Relaxed structures from a DFT study of Cu on Ge's site in GeO2 (P42/mnm)

They can include metastable forms, forms that only their symmetry keeps from distorting, and reference structures, such as a clean host or a free molecule. Many lattices were held, and may come from another functional. Learned potentials proposed many of the starting structures, and made any amorphous part.

A supercell with the defect (1 Cu, 47 Ge and 96 O atoms, charge -1, net moment 2 μB), relaxed in HSE06:
144
Lattice="0 8.8233 8.6103 8.8233 0 -8.6103 0 8.8233 -8.6103" pbc="T T T"
O 7.463 7.463 -14.345
O 7.97 5.267 -12.916
O 5.266 7.97 -12.916
O 7.97 9.677 -12.91
Ge 6.619 11.027 -12.915
Ge 8.82 4.412 -11.481
O 7.47 7.47 -11.48
Ge 4.412 8.82 -11.481
O 5.765 10.174 -11.479
O 7.473 11.881 -11.479
O 7.967 5.269 -10.045
Ge 6.617 6.618 -10.046
O 5.269 7.967 -10.045
O 3.568 9.676 -10.049
O 7.97 9.677 -10.045
Ge 6.617 11.03 -10.045
O 5.268 12.379 -10.048
O 7.97 14.079 -10.049
O 7.47 3.061 -8.61
Ge 4.412 4.412 -8.61
Ge 8.819 4.405 -8.611
O 5.766 5.766 -8.61
O 3.061 7.471 -8.61
O 7.473 7.472 -8.61
Ge 4.405 8.819 -8.61
O 5.765 10.173 -8.611
O 7.474 11.881 -8.61
Ge 6.638 2.185 -7.171
O 5.268 3.555 -7.176
O 3.555 5.268 -7.176
O 7.968 5.269 -7.176
Ge 2.185 6.638 -7.171
Ge 6.617 6.617 -7.174
O 5.269 7.967 -7.176
O 3.567 9.676 -7.172
O 7.97 9.677 -7.176
Ge 2.201 11.025 -7.183
Ge 6.616 11.03 -7.176
O 5.267 12.379 -7.173
O 7.97 14.079 -7.172
Ge 6.622 15.446 -7.183
O 7.951 0.872 -7.118
O 0.872 7.951 -7.118
Ge 0 8.824 -5.757
O 5.747 1.362 -5.73
O 3.059 3.059 -5.738
O 7.462 3.076 -5.731
Ge 4.412 4.412 -5.745
Ge 8.82 4.412 -5.74
O 1.362 5.747 -5.731
O 5.764 5.764 -5.738
O 3.076 7.461 -5.731
O 7.47 7.47 -5.74
Ge 4.412 8.82 -5.74
O 1.36 10.184 -5.735
O 5.765 10.174 -5.741
O 3.062 11.885 -5.744
O 7.473 11.882 -5.741
Ge 4.412 13.235 -5.74
O 5.761 14.585 -5.744
O 3.557 0.853 -4.304
Ge 2.207 2.207 -4.3
O 0.853 3.557 -4.305
O 5.264 3.558 -4.304
O 3.558 5.264 -4.304
O 7.971 5.266 -4.305
Ge 2.204 6.619 -4.304
Ge 6.617 6.617 -4.3
O 0.853 7.97 -4.3
O 5.266 7.971 -4.305
O 3.556 9.676 -4.306
O 7.97 9.677 -4.31
Ge 2.207 11.03 -4.31
Ge 6.619 11.027 -4.306
O 0.853 12.38 -4.306
O 5.264 12.382 -4.307
O 3.558 14.088 -4.307
Ge 6.617 15.44 -4.31
O 3.062 3.062 -2.866
Ge 4.412 4.412 -2.871
O 1.35 5.765 -2.869
O 5.761 5.761 -2.866
O 3.058 7.473 -2.869
O 7.463 7.463 -2.875
Ge 0 8.823 -2.875
Ge 4.412 8.827 -2.871
O 1.353 10.177 -2.87
O 5.747 10.185 -2.88
O 3.059 11.882 -2.872
O 7.461 11.899 -2.88
Ge 0.004 13.235 -2.871
Ge 4.412 13.235 -2.866
O 1.362 14.571 -2.88
O 5.764 14.588 -2.872
O 3.076 16.285 -2.88
O 7.951 9.696 -1.492
O 0.873 16.774 -1.492
Ge 2.201 2.201 -1.427
O 0.853 3.568 -1.439
O 3.555 5.268 -1.438
Ge 2.207 6.617 -1.434
Ge 6.622 6.622 -1.427
O 0.854 7.97 -1.435
O 5.255 7.97 -1.439
O 3.554 9.679 -1.435
Ge 2.206 11.029 -1.436
Ge 6.638 11.009 -1.439
O 0.856 12.377 -1.434
O 5.268 12.379 -1.434
O 3.555 14.091 -1.434
Ge 2.186 15.461 -1.439
Cu 0 0 0
O 1.382 1.383 0
O 3.075 3.075 0
Ge 4.412 4.412 0
O 5.749 5.749 0
O 1.35 5.766 0
O 7.441 7.441 0
O 3.058 7.474 0
Ge 0 8.823 0
Ge 4.418 8.828 0
O 1.351 10.174 0
O 5.762 10.176 0
O 3.058 11.881 0
Ge 0.004 13.242 0
O 1.353 14.585 0
O 0.853 3.568 1.439
O 3.555 5.268 1.438
Ge 2.207 6.617 1.434
O 0.854 7.97 1.435
O 5.256 7.97 1.439
O 3.554 9.679 1.434
Ge 2.206 11.029 1.436
O 0.856 12.377 1.434
O 1.35 5.765 2.869
O 3.058 7.473 2.869
Ge 0 8.823 2.875
Ge 4.411 8.827 2.871
O 1.353 10.176 2.87
Ge 0.003 13.235 2.871
Ge 2.204 6.619 4.304
O 0.854 7.97 4.3
O 1.36 10.184 5.735
Ge 0 8.823 5.758
